Relaxed structures: Fd-3m YPt2(110) on P-3m1 Er2O2Se(01-11)

2 cells of YPt2(110) on 3 of Er2O2Se(01-11), with [1-12] along [10-1-1]; the film is strained by +4.7% and −2.2% in the plane and −0.1% along its normal. The learned potential PET-MAD placed the film on the substrate, for up to three pairs of terminations. DFT then relaxed up to 6 Å on each side of the interface, with the rest of the substrate held and the rest of the film rigid, and the same atoms of each slab alone.

The interface (42 Er, 42 O, 40 Pt, 21 Se and 20 Y atoms), relaxed in r2SCAN+rVV10:
165
Lattice="5.6508 7.4627 0 -5.6508 7.4627 0 0 0 46.08" pbc="T T F"
O -1.884 4.42 6.649
O 1.883 4.42 6.649
O -0.001 11.883 6.649
Se -3.766 8.552 7.129
Se 0.001 8.552 7.129
Se 3.768 8.552 7.129
Er -0.001 3.428 7.259
Er -1.885 10.891 7.259
Er 1.883 10.891 7.259
Er -1.885 6.366 7.628
Er 1.882 6.366 7.628
Er -0.002 13.829 7.628
O -3.768 5.413 8.375
O -0.001 5.413 8.375
O 3.767 5.413 8.375
O 0.001 2.884 9.459
O -1.882 10.347 9.459
O 1.885 10.347 9.459
Er -3.767 9.358 10.208
Er 0 9.358 10.208
Er 3.767 9.358 10.208
Se -1.883 7.149 10.403
Se 1.884 7.149 10.403
Se 0 14.612 10.403
Er 0.001 4.901 10.536
Er -1.882 12.364 10.536
Er 1.885 12.364 10.536
O -1.882 3.903 11.25
O 1.885 3.903 11.25
O 0.001 11.366 11.25
O -3.767 8.917 12.509
O 0 8.917 12.509
O 3.767 8.917 12.509
Er 0 0.478 13.244
Er -1.884 7.941 13.244
Er 1.884 7.941 13.244
Se -3.767 5.705 13.366
Se 0 5.705 13.366
Se 3.767 5.705 13.366
Er -1.884 3.469 13.489
Er 1.884 3.469 13.489
Er 0 10.932 13.489
O 0 2.493 14.223
O -1.884 9.956 14.223
O 1.884 9.956 14.223
O 0 0.028 15.443
O -1.884 7.491 15.443
O 1.884 7.491 15.443
Er -3.767 6.515 16.178
Er 0 6.515 16.178
Er 3.767 6.515 16.178
Se -1.884 4.279 16.3
Se 1.884 4.279 16.3
Se 0 11.742 16.3
Er 0 2.043 16.423
Er -1.884 9.506 16.423
Er 1.884 9.506 16.423
O -3.767 8.53 17.157
O 0 8.53 17.157
O 3.767 8.53 17.157
O -3.767 6.064 18.378
O 0 6.064 18.378
O 3.767 6.064 18.378
Er -1.884 5.088 19.112
Er 1.884 5.088 19.112
Er 0 12.551 19.112
Se 0 2.853 19.235
Se -1.884 10.315 19.235
Se 1.884 10.315 19.235
Er -3.767 8.08 19.357
Er 0 8.079 19.357
Er 3.767 8.079 19.357
O -1.884 7.103 20.092
O 1.884 7.103 20.092
O 0 14.566 20.092
O 1.88 4.643 21.305
O -1.896 4.656 21.318
O 0.005 12.118 21.318
Er -0.003 3.676 22.032
Er -1.888 11.139 22.032
Er 1.879 11.137 22.045
Se -3.771 8.858 22.16
Se -0.016 8.885 22.171
Se 3.776 8.886 22.169
Er -1.874 6.656 22.305
Er 1.88 6.653 22.28
Er -0.018 14.119 22.305
O -0.004 5.693 23.031
O 3.763 5.692 23.03
O -3.772 5.729 23.053
O 0.053 3.196 24.163
O -1.948 10.658 24.164
O 1.878 10.657 24.176
Er -3.774 9.651 24.891
Er -0.008 9.755 24.934
Er 3.762 9.755 24.931
Se 1.875 7.46 25.035
Er 0.059 5.176 25.246
Er 3.696 5.176 25.246
Er -3.773 5.277 25.198
Se -1.822 7.515 25.409
Se 5.571 7.514 25.408
O -1.888 4.358 25.578
O -0.007 11.822 25.577
O 1.878 4.106 26.001
Pt -3.729 7.916 27.343
Pt 1.881 7.925 27.445
Pt -1.198 3.694 27.523
Pt -0.691 11.153 27.522
Y 1.88 3.379 28.101
Y 4.847 8.423 28.319
Y -1.072 8.444 28.367
Pt 0.416 5.85 28.752
Pt 3.337 5.859 28.756
Y 1.897 10.415 28.783
Pt -2.402 5.768 28.921
Pt 0.51 13.202 28.91
Pt -0.828 3.832 30.037
Pt 1.861 7.713 30.023
Pt -3.821 7.819 29.988
Pt -1.089 11.288 30.033
Y 1.918 4.828 31.288
Y 4.704 6.711 31.342
Y -3.735 4.96 31.437
Y -0.862 6.704 31.356
Pt 3.396 9.454 31.384
Pt 0.56 9.627 31.399
Pt 0.566 2.13 31.494
Pt -2.251 9.405 31.464
Pt -0.97 3.928 32.7
Pt -3.791 7.658 32.7
Pt 1.86 7.658 32.7
Pt -0.969 11.39 32.7
Y 1.858 2.962 34.048
Pt 0.446 5.792 34.046
Y -0.968 8.618 34.048
Y 4.683 8.618 34.048
Y 1.858 10.425 34.048
Pt 0.446 13.254 34.046
Pt -2.38 5.793 34.052
Pt 3.271 5.793 34.052
Pt -0.967 3.933 35.414
Pt -3.797 7.652 35.413
Pt 1.854 7.652 35.413
Pt -0.967 11.396 35.414
Y 1.872 4.921 36.573
Y -0.954 6.657 36.573
Y 4.697 6.657 36.573
Y 1.872 12.384 36.573
Pt 0.456 2.074 36.684
Pt -2.369 9.513 36.682
Pt 0.456 9.537 36.684
Pt 3.282 9.513 36.682
Pt -0.97 3.647 38.371
Pt -3.796 7.944 38.373
Pt 1.855 7.944 38.373
Pt -0.97 11.109 38.371
Pt -2.375 5.801 38.951
Pt 0.453 5.786 38.951
Pt 3.276 5.801 38.951
Pt 0.453 13.248 38.951
Y 1.864 3.127 39.262
Y -0.964 8.461 39.259
Y 4.687 8.461 39.259
Y 1.864 10.589 39.262

The strained slab of Fd-3m YPt2(110) alone (40 Pt and 20 Y atoms), relaxed in r2SCAN+rVV10:
60
Lattice="5.6508 7.4627 0 -5.6508 7.4627 0 0 0 25.6" pbc="T T F"
Pt -0.903 3.574 6.922
Pt -3.728 7.989 6.923
Pt 1.923 7.989 6.924
Pt -0.903 11.036 6.922
Y 1.921 3.089 7.914
Y -0.905 8.475 7.921
Y 4.747 8.476 7.922
Y 1.921 10.55 7.918
Pt 0.488 5.746 8.182
Pt -2.337 5.814 8.185
Pt 3.313 5.815 8.185
Pt 0.488 13.209 8.184
Pt -0.98 3.927 9.468
Pt -3.808 7.632 9.47
Pt 1.842 7.632 9.47
Pt -0.982 11.39 9.468
Pt 0.505 2.095 10.784
Y 1.895 4.875 10.782
Y -0.929 6.682 10.782
Y 4.72 6.682 10.783
Pt -2.32 9.463 10.782
Pt 3.33 9.463 10.78
Pt 0.505 9.559 10.784
Y 1.896 12.339 10.783
Pt -0.973 3.915 12.111
Pt -3.795 7.645 12.112
Pt 1.856 7.645 12.112
Pt -0.973 11.377 12.111
Y 1.854 2.949 13.459
Pt -2.384 5.78 13.463
Pt 0.443 5.779 13.457
Pt 3.267 5.78 13.463
Y -0.971 8.605 13.459
Y 4.679 8.605 13.459
Y 1.854 10.412 13.459
Pt 0.443 13.241 13.457
Pt -0.971 3.92 14.825
Pt -3.801 7.64 14.824
Pt 1.85 7.64 14.824
Pt -0.971 11.383 14.825
Y 1.868 4.909 15.984
Y -0.958 6.644 15.984
Y 4.693 6.644 15.984
Y 1.868 12.371 15.984
Pt 0.452 2.061 16.096
Pt -2.373 9.501 16.093
Pt 0.452 9.524 16.096
Pt 3.278 9.501 16.093
Pt -0.974 3.634 17.782
Pt -3.8 7.931 17.784
Pt 1.851 7.931 17.784
Pt -0.973 11.097 17.782
Pt -2.378 5.788 18.362
Pt 0.449 5.773 18.362
Pt 3.272 5.788 18.362
Pt 0.449 13.236 18.362
Y 1.861 3.114 18.673
Y -0.967 8.448 18.671
Y 4.683 8.448 18.671
Y 1.86 10.577 18.673

The interface (42 Er, 42 O, 40 Pt, 21 Se and 20 Y atoms), relaxed in r2SCAN+rVV10:
165
Lattice="5.6508 7.4627 0 -5.6508 7.4627 0 0 0 48" pbc="T T F"
O -1.884 4.42 7.124
O 1.883 4.42 7.124
O -0.001 11.883 7.124
Se -3.766 8.552 7.604
Se 0.001 8.552 7.604
Se 3.768 8.552 7.604
Er -0.001 3.428 7.734
Er -1.885 10.891 7.734
Er 1.883 10.891 7.734
Er -1.885 6.366 8.102
Er 1.882 6.366 8.102
Er -0.002 13.829 8.102
O -3.768 5.413 8.85
O -0.001 5.413 8.85
O 3.767 5.413 8.85
O 0.001 2.884 9.934
O -1.882 10.347 9.934
O 1.885 10.347 9.934
Er -3.767 9.358 10.683
Er 0 9.358 10.683
Er 3.767 9.358 10.683
Se -1.883 7.149 10.877
Se 1.884 7.149 10.877
Se 0 14.612 10.877
Er 0.001 4.901 11.011
Er -1.882 12.364 11.011
Er 1.885 12.364 11.011
O -1.882 3.903 11.725
O 1.885 3.903 11.725
O 0.001 11.366 11.725
O -3.767 8.917 12.984
O 0 8.917 12.984
O 3.767 8.917 12.984
Er 0 0.478 13.719
Er -1.884 7.941 13.719
Er 1.884 7.941 13.719
Se -3.767 5.705 13.841
Se 0 5.705 13.841
Se 3.767 5.705 13.841
Er -1.884 3.469 13.963
Er 1.884 3.469 13.963
Er 0 10.932 13.963
O 0 2.493 14.698
O -1.884 9.956 14.698
O 1.884 9.956 14.698
O 0 0.028 15.918
O -1.884 7.491 15.918
O 1.884 7.491 15.918
Er -3.767 6.515 16.653
Er 0 6.515 16.653
Er 3.767 6.515 16.653
Se -1.884 4.279 16.775
Se 1.884 4.279 16.775
Se 0 11.742 16.775
Er 0 2.043 16.898
Er -1.884 9.506 16.898
Er 1.884 9.506 16.898
O -3.767 8.53 17.632
O 0 8.53 17.632
O 3.767 8.53 17.632
O -3.767 6.064 18.852
O 0 6.064 18.852
O 3.767 6.064 18.852
Er -1.884 5.088 19.587
Er 1.884 5.088 19.587
Er 0 12.551 19.587
Se 0 2.853 19.709
Se -1.884 10.315 19.709
Se 1.884 10.315 19.709
Er -3.767 8.08 19.832
Er 0 8.079 19.832
Er 3.767 8.079 19.832
O -1.884 7.103 20.567
O 1.884 7.103 20.567
O 0 14.566 20.567
O -1.869 4.639 21.793
O 1.873 4.64 21.792
O 0.002 12.114 21.777
Er -1.886 11.139 22.492
Er 1.89 11.138 22.497
Er 0.003 3.675 22.579
Se -3.773 8.875 22.643
Se 0.002 8.887 22.623
Se 3.777 8.876 22.644
Er -1.865 6.63 22.792
Er 1.868 6.632 22.793
Er 0.003 14.117 22.778
O -3.778 5.688 23.513
O 3.781 5.691 23.509
O 0.004 5.643 23.575
O -1.915 10.655 24.623
O 1.92 10.654 24.631
O 0.007 3.201 24.8
Er -0.002 9.732 25.344
Er -3.695 9.656 25.394
Er 3.707 9.658 25.395
Se -1.772 7.364 25.566
Se 1.775 7.371 25.58
Er -3.795 5.196 25.712
Er 3.8 5.201 25.702
Se 0.005 0.051 25.816
Er 0.006 5.054 25.964
O 0 11.722 26.12
O -1.988 4.127 26.544
O 2.005 4.127 26.543
Pt -2.547 8.325 27.728
Pt 2.612 8.32 27.731
Y -2.536 3.537 28.648
Y 2.589 3.536 28.639
Y 0.028 1.102 28.666
Pt -4.138 6.057 29.047
Y 0.036 9.004 29.044
Pt 4.224 6.028 29.053
Pt -1.313 6.241 29.235
Pt 1.398 6.239 29.244
Pt 0.035 3.988 29.895
Pt 0.068 11.621 30.108
Pt 3.069 8.148 30.252
Pt -2.963 8.158 30.254
Y -2.796 5.29 31.587
Y 2.895 5.284 31.586
Pt -1.379 9.904 31.622
Pt 1.482 9.895 31.628
Pt -1.348 2.512 31.704
Pt 1.45 2.518 31.701
Y 0.051 7.069 31.696
Y 0.05 14.562 31.654
Pt 0.048 4.448 32.856
Pt -2.787 8.014 32.884
Pt 2.897 8.008 32.884
Pt 0.051 11.807 32.903
Y 0.053 1.574 34.274
Pt -4.184 6.21 34.272
Pt -1.359 6.211 34.278
Pt 1.467 6.21 34.272
Pt 4.291 6.211 34.278
Y 0.053 9.036 34.274
Y -2.773 10.843 34.274
Y 2.878 10.843 34.274
Pt -2.776 8.11 35.547
Pt 2.875 8.11 35.547
Pt 0.054 4.406 35.701
Pt 0.054 11.869 35.701
Pt -1.35 2.481 36.904
Pt 1.462 2.488 36.907
Y -2.768 5.298 36.873
Y 2.882 5.298 36.873
Y 0.057 7.124 36.901
Pt -1.35 9.944 36.904
Pt 1.462 9.951 36.907
Y 0.057 14.587 36.901
Pt -2.776 8.049 38.171
Pt 2.875 8.049 38.171
Pt 0.054 3.969 38.675
Pt 0.054 11.432 38.675
Pt -4.205 6.131 39.321
Pt -1.331 6.139 39.319
Pt 1.445 6.131 39.321
Pt 4.32 6.139 39.319
Y -2.766 10.908 39.628
Y 2.885 10.908 39.628
Y 0.063 1.327 39.829
Y 0.063 8.79 39.829
Pt -2.766 8.412 40.72
Pt 2.885 8.412 40.72

The strained slab of Fd-3m YPt2(110) alone (40 Pt and 20 Y atoms), relaxed in r2SCAN+rVV10:
60
Lattice="5.6508 7.4627 0 -5.6508 7.4627 0 0 0 26.88" pbc="T T F"
Pt -2.733 8.347 6.983
Pt 2.918 8.347 6.983
Y 0.084 1.311 7.951
Y 0.084 8.774 7.951
Y -2.74 10.816 8.152
Y 2.91 10.816 8.152
Pt -4.183 6.067 8.377
Pt -1.31 6.084 8.39
Pt 1.467 6.067 8.377
Pt 4.341 6.083 8.39
Pt 0.077 3.921 9.076
Pt 0.077 11.383 9.076
Pt -2.774 7.998 9.52
Pt 2.877 7.998 9.52
Pt -1.285 2.382 10.821
Pt 1.533 2.471 10.838
Y 0.093 7.043 10.827
Pt -1.285 9.844 10.821
Pt 1.533 9.934 10.838
Y 0.093 14.505 10.827
Y -2.733 5.266 10.87
Y 2.918 5.266 10.87
Pt 0.058 4.349 12.053
Pt -2.755 8.017 12.128
Pt 2.895 8.017 12.128
Pt 0.058 11.812 12.053
Y 0.068 1.52 13.478
Pt -4.168 6.156 13.476
Pt -1.344 6.158 13.482
Pt 1.483 6.156 13.476
Pt 4.307 6.158 13.482
Y 0.068 8.983 13.478
Y -2.757 10.79 13.478
Y 2.894 10.79 13.478
Pt -2.76 8.056 14.75
Pt 2.891 8.056 14.75
Pt 0.07 4.353 14.905
Pt 0.07 11.816 14.905
Pt -1.334 2.427 16.108
Pt 1.478 2.434 16.11
Y -2.752 5.245 16.077
Y 2.898 5.245 16.077
Y 0.073 7.071 16.105
Pt -1.334 9.89 16.108
Pt 1.478 9.897 16.11
Y 0.073 14.533 16.105
Pt -2.76 7.995 17.375
Pt 2.891 7.995 17.375
Pt 0.07 3.916 17.878
Pt 0.07 11.378 17.878
Pt -4.19 6.078 18.524
Pt -1.315 6.086 18.522
Pt 1.461 6.078 18.524
Pt 4.336 6.086 18.522
Y -2.75 10.854 18.832
Y 2.901 10.854 18.832
Y 0.079 1.274 19.032
Y 0.079 8.736 19.032
Pt -2.75 8.359 19.923
Pt 2.901 8.358 19.923

The interface (42 Er, 42 O, 40 Pt, 21 Se and 20 Y atoms), relaxed in r2SCAN+rVV10:
165
Lattice="5.6508 7.4627 0 -5.6508 7.4627 0 0 0 48" pbc="T T F"
O -1.884 4.42 7.393
O 1.883 4.42 7.393
O -0.001 11.883 7.393
Se -3.766 8.552 7.874
Se 0.001 8.552 7.874
Se 3.768 8.552 7.874
Er -0.001 3.428 8.003
Er -1.885 10.891 8.003
Er 1.883 10.891 8.003
Er -1.885 6.366 8.372
Er 1.882 6.366 8.372
Er -0.002 13.829 8.372
O -3.768 5.413 9.119
O -0.001 5.413 9.119
O 3.767 5.413 9.119
O 0.001 2.884 10.204
O -1.882 10.347 10.204
O 1.885 10.347 10.204
Er -3.767 9.358 10.952
Er 0 9.358 10.952
Er 3.767 9.358 10.952
Se -1.883 7.149 11.147
Se 1.884 7.149 11.147
Se 0 14.612 11.147
Er 0.001 4.901 11.281
Er -1.882 12.364 11.281
Er 1.885 12.364 11.281
O -1.882 3.903 11.994
O 1.885 3.903 11.994
O 0.001 11.366 11.994
O -3.767 8.917 13.253
O 0 8.917 13.253
O 3.767 8.917 13.253
Er 0 0.478 13.988
Er -1.884 7.941 13.988
Er 1.884 7.941 13.988
Se -3.767 5.705 14.111
Se 0 5.705 14.111
Se 3.767 5.705 14.111
Er -1.884 3.469 14.233
Er 1.884 3.469 14.233
Er 0 10.932 14.233
O 0 2.493 14.968
O -1.884 9.956 14.968
O 1.884 9.956 14.968
O 0 0.028 16.188
O -1.884 7.491 16.188
O 1.884 7.491 16.188
Er -3.767 6.515 16.922
Er 0 6.515 16.922
Er 3.767 6.515 16.922
Se -1.884 4.279 17.045
Se 1.884 4.279 17.045
Se 0 11.742 17.045
Er 0 2.043 17.167
Er -1.884 9.506 17.167
Er 1.884 9.506 17.167
O -3.767 8.53 17.902
O 0 8.53 17.902
O 3.767 8.53 17.902
O -3.767 6.064 19.122
O 0 6.064 19.122
O 3.767 6.064 19.122
Er -1.884 5.088 19.856
Er 1.884 5.088 19.856
Er 0 12.551 19.856
Se 0 2.853 19.979
Se -1.884 10.315 19.979
Se 1.884 10.315 19.979
Er -3.767 8.08 20.101
Er 0 8.079 20.101
Er 3.767 8.079 20.101
O -1.884 7.103 20.836
O 1.884 7.103 20.836
O 0 14.566 20.836
O -1.873 4.625 22.049
O 1.874 4.625 22.048
O 0.001 12.103 22.049
Er 0.001 3.614 22.783
Er -1.87 11.107 22.779
Er 1.872 11.107 22.779
Se 0.001 8.876 22.949
Er -1.843 6.663 23.02
Er 1.844 6.663 23.02
Se -3.743 8.881 22.977
Se 3.744 8.881 22.977
Er 0.001 14.147 23.001
O -3.755 5.724 23.676
O 3.756 5.724 23.676
O 0.001 5.625 23.752
O 0.002 3.126 25
O -1.819 10.729 24.978
O 1.822 10.729 24.978
Er -3.756 5.345 25.786
Er 3.759 5.346 25.787
Er -3.681 9.683 25.823
Er 3.684 9.683 25.823
Er 0.002 5.075 25.872
Se 0.002 0.061 25.959
Se -1.765 7.449 26.012
Se 1.767 7.449 26.012
Er 0.001 9.906 26.018
O -1.981 4.316 26.593
O 1.985 4.317 26.595
O 0.001 12.081 26.699
Pt -1.553 9.039 28.503
Pt 1.568 9.038 28.503
Y 0.004 13.455 28.628
Y -2.562 4.168 28.715
Y 2.574 4.165 28.714
Y 0.009 6.556 28.773
Pt -4.292 8.917 28.769
Pt 4.307 8.919 28.766
Pt 0.006 3.563 29.66
Pt -2.831 6.902 29.669
Pt 2.851 6.9 29.667
Pt 0.008 10.695 29.813
Pt -1.404 12.613 31.203
Pt 1.416 12.617 31.199
Y 0.01 0.527 31.313
Pt -1.389 5.218 31.275
Pt 1.401 5.223 31.271
Y -2.817 9.745 31.272
Y 2.838 9.745 31.27
Y 0.011 8.125 31.419
Pt 0.012 3.266 32.471
Pt -2.845 7.068 32.491
Pt 2.859 7.069 32.49
Pt 0.011 10.811 32.552
Y -2.816 4.268 33.877
Y 2.835 4.268 33.877
Y 0.009 6.075 33.877
Pt -4.228 8.906 33.881
Pt -1.402 8.904 33.875
Pt 1.422 8.905 33.881
Pt 4.249 8.904 33.875
Y 0.009 13.537 33.877
Pt 0.007 3.309 35.224
Pt -2.814 7.039 35.224
Pt 2.836 7.039 35.224
Pt 0.007 10.771 35.224
Y 0.011 0.511 36.569
Pt -1.401 5.175 36.559
Pt 1.425 5.172 36.555
Y 0.011 7.973 36.569
Y -2.817 9.831 36.568
Y 2.834 9.831 36.568
Pt -1.402 12.638 36.559
Pt 1.425 12.634 36.555
Pt 0.01 3.284 37.84
Pt -2.816 7.062 37.844
Pt 2.835 7.062 37.844
Pt 0.01 10.747 37.84
Pt -4.231 8.905 39.155
Pt -1.403 8.907 39.154
Pt 1.42 8.905 39.155
Pt 4.248 8.907 39.154
Y -2.816 4.107 39.525
Y 2.835 4.107 39.525
Y 0.007 6.245 39.53
Y 0.006 13.708 39.53
Pt 0.002 3.649 40.41
Pt -2.822 6.709 40.412
Pt 2.829 6.708 40.412
Pt 0.002 11.112 40.41

The strained slab of Fd-3m YPt2(110) alone (40 Pt and 20 Y atoms), relaxed in r2SCAN+rVV10:
60
Lattice="5.6508 7.4627 0 -5.6508 7.4627 0 0 0 25.6" pbc="T T F"
Y -2.816 4.124 6.952
Y 2.835 4.124 6.952
Y 0.009 6.254 6.95
Y 0.01 13.716 6.952
Pt -4.212 8.924 7.236
Pt -1.386 8.916 7.234
Pt 1.439 8.923 7.235
Pt 4.264 8.917 7.235
Pt 0.016 3.607 7.849
Pt -2.808 6.771 7.853
Pt 2.843 6.771 7.852
Pt 0.017 11.069 7.851
Pt -1.519 5.085 9.517
Pt 1.306 5.29 9.514
Pt -1.519 12.548 9.517
Pt 1.307 12.752 9.515
Y -0.013 0.613 9.608
Y -0.013 8.073 9.608
Y -2.837 9.763 9.608
Y 2.812 9.763 9.608
Pt 0.033 3.311 10.77
Pt -2.796 7.065 10.77
Pt 2.854 7.065 10.77
Pt 0.033 10.774 10.77
Y -2.811 4.283 12.148
Y 2.839 4.282 12.148
Y 0.014 6.089 12.148
Pt -1.397 8.918 12.146
Pt 4.253 8.918 12.146
Y 0.014 13.552 12.148
Pt -4.223 8.92 12.152
Pt 1.427 8.92 12.152
Pt 0.012 3.323 13.496
Pt -2.81 7.053 13.496
Pt 2.841 7.053 13.496
Pt 0.012 10.786 13.496
Y 0.016 0.525 14.841
Pt -1.397 5.19 14.831
Pt 1.43 5.186 14.827
Y 0.016 7.988 14.841
Y -2.812 9.845 14.84
Y 2.839 9.845 14.84
Pt 1.43 12.649 14.827
Pt -1.397 12.652 14.831
Pt 0.015 3.299 16.111
Pt -2.811 7.076 16.116
Pt 2.84 7.076 16.116
Pt 0.015 10.761 16.111
Pt -4.226 8.92 17.427
Pt -1.398 8.922 17.426
Pt 1.425 8.92 17.427
Pt 4.253 8.921 17.426
Y -2.811 4.122 17.797
Y 2.84 4.122 17.797
Y 0.011 6.26 17.801
Y 0.011 13.722 17.801
Pt 0.007 3.664 18.681
Pt -2.817 6.723 18.683
Pt 2.834 6.723 18.683
Pt 0.007 11.126 18.681
